Relaxed crystal structures

KAgFeTe2 (I-4m2), relaxed in r2SCAN+rVV10:
{"group": "I-4m2", "cell": {"a": 4.382, "c": 14.796}, "sites": [["K", "2a", 0, 0, 0], ["Fe", "2c", 0, 0.5, 0.25], ["Ag", "2d", 0, 0.5, 0.75], ["Te", "4e", 0, 0, 0.3633]]}

BaFe2Te3 (Pm), relaxed in r2SCAN+rVV10:
{"group": "Pm", "cell": {"a": 8.213, "b": 5.663, "c": 8.219, "beta": 109.36}, "sites": [["Ba", "1a", 0, 0, 0], ["Ba", "1b", 0.3446, 0.5, 0.6607], ["Fe", "2c", 0.5178, 0.2261, 0.2258], ["Fe", "2c", 0.8242, 0.2291, 0.4586], ["Te", "1a", 0.0916, 0, 0.4477], ["Te", "1a", 0.4146, 0, 0.9337], ["Te", "1a", 0.5719, 0, 0.5287], ["Te", "1b", 0.2599, 0.5, 0.2186], ["Te", "1b", 0.7599, 0.5, 0.184], ["Te", "1b", 0.9349, 0.5, 0.7348]]}

Rb2Fe3Te4 (P2), relaxed in r2SCAN+rVV10:
{"group": "P2", "cell": {"a": 5.947, "b": 5.929, "c": 8.13, "beta": 110.62}, "sites": [["Rb", "1a", 0, 0, 0], ["Rb", "1c", 0.5, 0.4921, 0], ["Fe", "1b", 0, 0.2198, 0.5], ["Fe", "1b", 0, 0.7718, 0.5], ["Fe", "1d", 0.5, 0.2351, 0.5], ["Te", "2e", 0.1488, 0.4995, 0.304], ["Te", "2e", 0.3682, 0.9908, 0.7187]]}

MnFeTe2 (Pccm), relaxed in r2SCAN+rVV10:
{"group": "Pccm", "cell": {"a": 6.015, "b": 6.123, "c": 5.895}, "sites": [["Fe", "2e", 0, 0, 0.25], ["Mn", "2f", 0.5, 0, 0.25], ["Te", "4q", 0.2396, 0.2683, 0]]}

Sr2FeAs2 (Ibam), relaxed in r2SCAN+rVV10:
{"group": "Ibam", "cell": {"a": 6.64, "b": 12.807, "c": 6.154}, "sites": [["Sr", "8j", 0.1896, 0.3577, 0], ["Fe", "4a", 0, 0, 0.25], ["As", "8j", 0.2094, 0.1101, 0]]}
